Relaxed crystal structures

BaCu2Sn2 (C2/m), relaxed in r2SCAN:
{"group": "I2/m", "cell": {"a": 4.893, "b": 4.359, "c": 11.561, "beta": 97.14}, "sites": [["Ba", "2a", 0, 0, 0], ["Cu", "4i", 0.3916, 0, 0.2586], ["Sn", "4i", 0.9175, 0, 0.3401]]}

BaCu4Ga4 (I4/m), relaxed in r2SCAN:
{"group": "I4/m", "cell": {"a": 8.52, "c": 4.491}, "sites": [["Ba", "2b", 0, 0, 0.5], ["Cu", "8h", 0.2969, 0.1756, 0], ["Ga", "8h", 0.1019, 0.3804, 0]]}

Li5BaCu3 (P6/mmm), relaxed in r2SCAN:
{"group": "P6/mmm", "cell": {"a": 5.022, "c": 9.501}, "sites": [["Ba", "1b", 0, 0, 0.5], ["Cu", "3f", 0.5, 0, 0], ["Li", "1a", 0, 0, 0], ["Li", "4h", "1/3", "2/3", 0.2217]]}

Li5BaCu4 (P6mm), relaxed in r2SCAN:
{"group": "P6mm", "cell": {"a": 4.808, "c": 10.248}, "sites": [["Ba", "1a", 0, 0, 0.4826], ["Cu", "3c", 0.5, 0, 0.0002], ["Cu", "1a", 0, 0, 0.1126], ["Li", "1a", 0, 0, 0.8757], ["Li", "2b", "1/3", "2/3", 0.2109], ["Li", "2b", "1/3", "2/3", 0.7775]]}

Li5Ba2Cu4 (R3m), relaxed in r2SCAN:
{"group": "R3m", "cell": {"a": 4.812, "c": 41.215}, "sites": [["Ba", "3a", 0, 0, 0.1204], ["Ba", "3a", 0, 0, 0.8779], ["Cu", "9b", 0.5, 0.5, 0.004], ["Cu", "3a", 0, 0, 0.0317], ["Li", "3a", 0, 0, 0.9729], ["Li", "3a", 0, 0, 0.3892], ["Li", "3a", 0, 0, 0.723], ["Li", "3a", 0, 0, 0.2818], ["Li", "3a", 0, 0, 0.6155]]}

Li4Ba2Cu5 (R-3m), relaxed in r2SCAN:
{"group": "R-3m", "cell": {"a": 4.737, "c": 40.857}, "sites": [["Ba", "6c", 0, 0, 0.1203], ["Cu", "9e", 0.5, 0, 0], ["Cu", "6c", 0, 0, 0.0295], ["Li", "6c", 0, 0, 0.3865], ["Li", "6c", 0, 0, 0.2795]]}
